Relaxed point defects in HfTa2ON4 (Cmcm)

Each is one defect in a periodic cell, named by the atoms that it adds and removes. Nearby atoms may have rearranged, and its site needn't be the most stable one. Unless it was free, the lattice is the bulk crystal's, which may come from another functional.

Al in place of one Hf atom (AlHf9N40O10Ta20, charge +1), loosely relaxed in r2SCAN:
80
Lattice="0 -10.4193 0 0 0 10.6821 -9.5835 -5.2097 0" pbc="T T T"
Ta -0.003 -1.72 0.442
Ta -7.659 -11.842 0.545
Ta -3.868 -11.821 0.549
Ta -5.724 -6.614 0.548
Ta -1.931 -6.636 0.545
N -5.787 -12.459 0.821
N -0.002 -7.389 0.768
N -3.801 -7.252 0.818
N -7.639 -7.235 0.801
N -1.953 -2.033 0.799
N -9.574 -14.059 1.168
N -7.646 -10.002 1.219
N -3.789 -9.992 1.239
N -5.781 -4.783 1.241
N -1.933 -4.795 1.223
O -0.004 -2.488 2.569
O -7.759 -12.887 2.742
Hf -7.634 -8.411 2.679
Hf -3.753 -8.413 2.699
O -5.714 -7.714 2.661
O -1.829 -7.682 2.739
Hf -5.837 -3.202 2.7
Hf -1.957 -3.203 2.681
O -3.874 -2.504 2.667
Al -0.002 -8.347 2.962
N -9.576 -15.132 4.065
N -7.654 -9.961 4.099
N -3.817 -9.969 4.123
N -5.744 -4.759 4.124
N -1.906 -4.751 4.103
N -5.751 -12.433 4.547
N -7.686 -7.209 4.498
N -3.84 -7.224 4.546
N -1.902 -1.996 4.498
N -0.004 -7.217 4.552
Ta -7.676 -11.801 4.794
Ta -3.836 -11.797 4.814
Ta -5.758 -6.585 4.813
Ta -1.919 -6.591 4.794
Ta -0.006 -1.332 4.787
Ta -9.576 -14.222 5.826
Ta -7.664 -9.05 5.838
Ta -1.898 -3.839 5.844
Ta -3.833 -9.039 5.871
Ta -5.732 -3.827 5.874
N -7.665 -13.615 6.135
N -9.575 -8.364 6.149
N -5.771 -8.411 6.132
N -1.908 -8.405 6.138
N -3.797 -3.2 6.127
N -7.689 -10.861 6.55
N -3.832 -10.876 6.568
N -5.767 -5.666 6.568
N -1.909 -5.65 6.551
N -0.007 -0.43 6.559
O -5.718 -13.144 7.931
O -3.853 -7.935 7.945
O -9.577 -13.14 8.038
Hf -7.619 -12.426 7.978
Hf -3.813 -12.436 8
Hf -9.576 -7.198 7.953
Hf -5.756 -7.227 8
Hf -1.949 -7.217 7.981
O -7.681 -7.932 8.077
O -1.89 -2.722 8.068
N -7.677 -10.901 9.461
N -3.869 -10.913 9.474
N -5.724 -5.703 9.474
N -1.916 -5.693 9.463
N 0.001 -0.495 9.626
N -7.614 -13.628 9.792
N -1.953 -8.422 9.794
Ta -9.576 -14.226 9.931
N -9.58 -8.44 9.936
N -5.714 -8.439 9.892
N -3.86 -3.231 9.886
Ta -7.578 -9.1 10.149
Ta -3.803 -9.089 10.17
Ta -5.768 -3.882 10.172
Ta -1.996 -3.891 10.156

Al in place of one Hf atom (AlHf9N40O10Ta20, charge +3), loosely relaxed in r2SCAN:
80
Lattice="0 -10.4193 0 0 0 10.6821 -9.5835 -5.2097 0" pbc="T T T"
Ta -0.004 -1.468 0.384
Ta -7.67 -11.839 0.569
Ta -3.833 -11.787 0.557
Ta -5.76 -6.578 0.556
Ta -1.924 -6.629 0.572
N -5.777 -12.422 0.795
N -7.699 -7.192 0.829
N -3.814 -7.213 0.794
N -1.893 -1.988 0.828
N -0.002 -7.468 0.885
N -7.716 -9.984 1.229
N -3.811 -9.954 1.239
N -1.849 -4.775 1.232
N -5.752 -4.744 1.239
N -0.002 -0.021 1.799
O -5.712 -7.693 2.636
O -3.878 -2.48 2.641
O -7.734 -12.792 2.713
Hf -7.635 -8.437 2.677
Hf -3.784 -8.385 2.68
Al -0.005 -7.929 2.743
O -1.856 -7.57 2.711
Hf -5.808 -3.176 2.68
Hf -1.956 -3.225 2.678
O -0.003 -2.644 2.834
N -0.008 -9.903 2.885
N -7.634 -9.991 4.133
N -3.808 -9.953 4.122
N -1.94 -4.782 4.132
N -5.757 -4.743 4.123
N -7.626 -7.212 4.505
N -1.964 -2.009 4.51
N -5.77 -12.431 4.559
N -0.005 -7.441 4.593
N -3.82 -7.224 4.557
Ta -7.65 -11.818 4.823
Ta -3.854 -11.784 4.809
Ta -5.738 -6.575 4.815
Ta -1.946 -6.607 4.822
Ta -0.002 -1.629 4.77
Ta -7.607 -9.063 5.874
Ta -3.838 -9.051 5.874
Ta -5.734 -3.84 5.874
Ta -1.967 -3.849 5.87
N -9.576 -8.333 6.045
N -5.738 -8.415 6.147
N -3.837 -3.21 6.15
Ta -9.579 -14.054 6.154
N -7.631 -13.593 6.223
N -1.943 -8.387 6.222
N 0.001 -0.338 6.239
N -7.693 -10.864 6.586
N -3.849 -10.878 6.564
N -5.75 -5.667 6.566
N -1.899 -5.654 6.586
O -7.703 -7.893 7.935
Hf -9.575 -7.12 7.944
O -1.867 -2.674 7.926
O -9.58 -13.194 8.033
Hf -7.555 -12.385 8.044
Hf -3.789 -12.411 8.024
Hf -5.781 -7.201 8.025
Hf -2.014 -7.17 8.043
O -5.697 -13.123 8.067
O -3.874 -7.914 8.067
N 0 -0.376 9.422
N -7.71 -10.886 9.49
N -3.835 -10.874 9.479
N -5.76 -5.664 9.479
N -1.893 -5.675 9.493
N -9.579 -8.36 9.816
N -7.661 -13.613 9.863
N -5.783 -8.42 9.908
N -1.911 -8.406 9.865
N -3.791 -3.21 9.906
Ta -9.577 -14.144 10.032
Ta -7.671 -9.075 10.176
Ta -3.855 -9.046 10.163
Ta -1.899 -3.863 10.182
Ta -5.712 -3.837 10.164

Al in place of one Hf atom (AlHf9N40O10Ta20, charge +2, atomic moments summing to 0.7 μB), loosely relaxed in r2SCAN:
80
Lattice="0 -10.4193 0 0 0 10.6821 -9.5835 -5.2097 0" pbc="T T T"
Ta -0.004 -1.386 0.446
Ta -3.828 -11.805 0.55
Ta -5.766 -6.595 0.549
Ta -7.675 -11.84 0.566
Ta -1.92 -6.63 0.569
N -5.781 -12.435 0.796
N -7.672 -7.245 0.808
N -3.811 -7.223 0.795
N -1.919 -2.036 0.808
N -0.002 -7.456 0.911
N -7.731 -9.994 1.242
N -3.822 -9.966 1.236
N -5.747 -4.756 1.237
N -1.829 -4.783 1.244
N -0.003 -10.405 1.753
O -5.707 -7.702 2.645
O -3.883 -2.49 2.649
O -7.727 -12.785 2.733
Hf -7.638 -8.427 2.664
Hf -3.774 -8.391 2.681
O -1.864 -7.566 2.725
Hf -5.818 -3.182 2.681
Hf -1.953 -3.216 2.665
Al -0.005 -7.983 2.763
O -0.003 -2.606 2.796
N -0.006 -9.887 2.901
N -7.639 -9.983 4.129
N -3.812 -9.954 4.122
N -1.936 -4.774 4.129
N -5.753 -4.744 4.124
N -7.63 -7.207 4.5
N -1.96 -2.004 4.505
N -5.766 -12.428 4.559
N -0.006 -7.42 4.599
N -3.824 -7.222 4.558
Ta -0.001 -1.58 4.746
Ta -7.65 -11.813 4.814
Ta -3.85 -11.785 4.812
Ta -5.742 -6.576 4.816
Ta -1.945 -6.601 4.816
Ta -7.62 -9.055 5.87
Ta -3.839 -9.051 5.874
Ta -5.734 -3.84 5.874
Ta -1.954 -3.84 5.866
N -9.576 -8.309 6.03
Ta -9.579 -14.044 6.149
N -5.741 -8.415 6.142
N -3.834 -3.209 6.145
N -7.628 -13.59 6.211
N -1.947 -8.383 6.212
N 0 -0.326 6.239
N -7.703 -10.857 6.584
N -3.848 -10.878 6.567
N -5.75 -5.667 6.569
N -1.888 -5.647 6.583
O -7.699 -7.893 7.926
O -1.872 -2.674 7.918
O -9.58 -13.198 8.017
Hf -7.571 -12.385 8.048
Hf -3.794 -12.419 8.025
Hf -5.776 -7.21 8.026
Hf -1.999 -7.172 8.048
Hf -9.575 -7.131 7.971
O -5.709 -13.119 8.053
O -3.864 -7.91 8.052
N 0 -0.384 9.422
N -7.694 -10.891 9.498
N -3.816 -10.88 9.476
N -5.776 -5.671 9.476
N -1.909 -5.68 9.5
N -9.579 -8.374 9.814
N -7.673 -13.621 9.861
N -5.77 -8.435 9.889
N -1.899 -8.409 9.865
N -3.803 -3.224 9.889
Ta -9.576 -14.173 10.111
Ta -7.681 -9.061 10.194
Ta -3.847 -9.051 10.168
Ta -1.886 -3.851 10.198
Ta -5.72 -3.842 10.168

Al in place of one Hf atom (AlHf19N80O20Ta40, charge -1), loosely relaxed in r2SCAN:
160
Lattice="5.7501 -5.2097 10.6821 5.7501 -5.2097 -10.6821 13.4169 5.2097 0" pbc="T T T"
Ta 15.329 -1.377 -10.168
N 13.407 -2.009 -9.881
N 5.75 -4.714 -9.396
Hf 9.509 -3.205 -8.011
Hf 13.392 -3.19 -8.013
O 11.475 -2.485 -8.012
O 15.32 -2.484 -8.012
N 9.588 -4.764 -6.566
N 13.413 -4.756 -6.568
N 5.746 -4.717 -6.625
N 15.325 0.449 -6.568
N 9.562 -2.014 -6.165
N 17.246 -2.002 -6.151
N 21.085 -2.004 -6.15
N 13.407 -2.01 -6.145
Ta 9.583 -6.588 -5.85
Ta 7.628 -1.393 -5.895
Ta 11.482 -1.381 -5.873
Ta 15.328 -1.377 -5.858
Ta 19.166 -1.324 -5.91
Ta 5.748 -3.813 -4.883
Ta 9.577 -3.833 -4.831
Ta 13.415 -3.83 -4.826
Ta 17.26 -3.823 -4.831
Ta 15.337 1.378 -4.831
N 7.662 -3.192 -4.553
N 3.834 -3.193 -4.547
N 11.493 -3.195 -4.546
N 15.333 -3.197 -4.541
N 19.17 -3.191 -4.549
N 13.424 2.017 -4.535
N 19.167 -0.436 -4.155
N 9.574 -5.66 -4.108
N 13.419 -5.66 -4.11
N 7.64 -0.464 -4.132
N 11.489 -0.456 -4.122
N 15.336 -0.451 -4.112
O 11.503 -7.934 -2.679
Hf 9.591 -7.224 -2.66
Hf 13.416 -7.226 -2.66
O 5.753 -2.725 -2.661
O 9.583 -2.73 -2.678
O 13.416 -2.727 -2.675
O 17.256 -2.718 -2.676
O 21.086 -2.721 -2.674
Hf 3.84 -2.014 -2.68
Hf 7.665 -2.016 -2.683
Hf 11.498 -2.016 -2.672
Hf 15.334 -2.015 -2.671
Hf 19.172 -2 -2.692
O 11.506 2.491 -2.668
O 15.335 2.489 -2.667
Hf 13.422 3.211 -2.651
N 9.617 -5.674 -1.21
N 13.394 -5.671 -1.213
N 17.239 -5.666 -1.22
N 21.089 -5.661 -1.231
N 3.827 -0.451 -1.234
N 7.67 -0.451 -1.233
N 19.185 -0.454 -1.231
N 11.504 -0.447 -1.229
N 15.338 -0.449 -1.226
N 9.586 -8.403 -0.791
N 13.415 -8.402 -0.793
N 3.835 -3.198 -0.803
N 7.675 -3.201 -0.803
N 11.502 -3.196 -0.801
N 15.337 -3.2 -0.802
N 19.173 -3.192 -0.809
N 9.583 2.013 -0.802
N 13.419 2.02 -0.793
Ta 11.501 -9.023 -0.459
Ta 5.756 -3.833 -0.522
Ta 9.589 -3.849 -0.51
Ta 13.418 -3.843 -0.511
Ta 17.256 -3.834 -0.516
Ta 21.087 -3.831 -0.513
Ta 7.664 1.38 -0.518
Ta 11.51 1.387 -0.512
Ta 15.329 1.386 -0.513
Ta 13.382 -6.601 0.545
Ta 17.233 -6.591 0.53
Ta 3.833 -1.378 0.509
Ta 7.67 -1.379 0.509
Ta 11.504 -1.373 0.513
Ta 15.34 -1.373 0.515
Ta 19.186 -1.381 0.52
Ta 9.62 -6.603 0.552
Ta 13.416 3.891 0.567
N 11.503 -7.227 0.845
N 15.313 -7.225 0.824
N 5.753 -2.012 0.798
N 9.588 -2.005 0.801
N 13.423 -2.005 0.8
N 17.262 -2.007 0.799
N 21.102 -2.015 0.819
N 11.497 3.209 0.808
N 15.334 3.207 0.807
N 5.757 -4.756 1.225
N 9.585 -4.756 1.238
N 13.417 -4.754 1.233
N 17.252 -4.754 1.228
N 21.072 -4.761 1.224
N 3.836 0.446 1.226
N 7.663 0.453 1.223
N 11.505 0.459 1.227
N 15.333 0.457 1.229
Al 11.498 -8.472 2.673
O 9.686 -7.82 2.657
O 13.312 -7.82 2.678
Hf 5.756 -3.192 2.67
Hf 9.589 -3.187 2.671
Hf 13.425 -3.185 2.668
Hf 17.274 -3.183 2.67
Hf 21.154 -3.202 2.668
O 3.839 -2.485 2.669
O 7.671 -2.476 2.671
O 11.506 -2.471 2.67
O 15.345 -2.475 2.669
O 19.19 -2.484 2.67
Hf 11.49 2.026 2.669
Hf 15.337 2.025 2.669
O 13.414 2.749 2.669
N 5.758 -4.757 4.115
N 9.585 -4.755 4.107
N 13.417 -4.755 4.102
N 17.252 -4.754 4.111
N 11.505 0.458 4.112
N 15.335 0.457 4.11
N 11.496 -7.228 4.489
N 5.753 -2.012 4.542
N 9.588 -2.004 4.541
N 13.423 -2.006 4.538
N 17.262 -2.007 4.54
N 21.104 -2.015 4.518
Ta 9.618 -6.601 4.796
Ta 7.67 -1.377 4.83
Ta 11.505 -1.373 4.827
Ta 15.34 -1.373 4.823
Ta 19.186 -1.382 4.818
Ta 13.419 -3.849 5.848
Ta 5.756 -3.833 5.861
Ta 9.59 -3.843 5.852
Ta 17.257 -3.835 5.856
Ta 15.33 1.384 5.852
N 3.835 -3.199 6.143
N 7.674 -3.2 6.144
N 11.505 -3.195 6.14
N 15.337 -3.202 6.141
N 9.616 -5.671 6.552
N 15.336 -0.45 6.566
N 19.186 -0.454 6.569
N 11.505 -0.447 6.569
O 9.584 -2.729 8.015
O 13.417 -2.728 8.015
Hf 11.499 -2.015 8.012
Hf 15.335 -2.015 8.01
N 19.168 -0.436 9.493
N 11.493 -3.195 9.886
Ta 9.578 -3.834 10.172
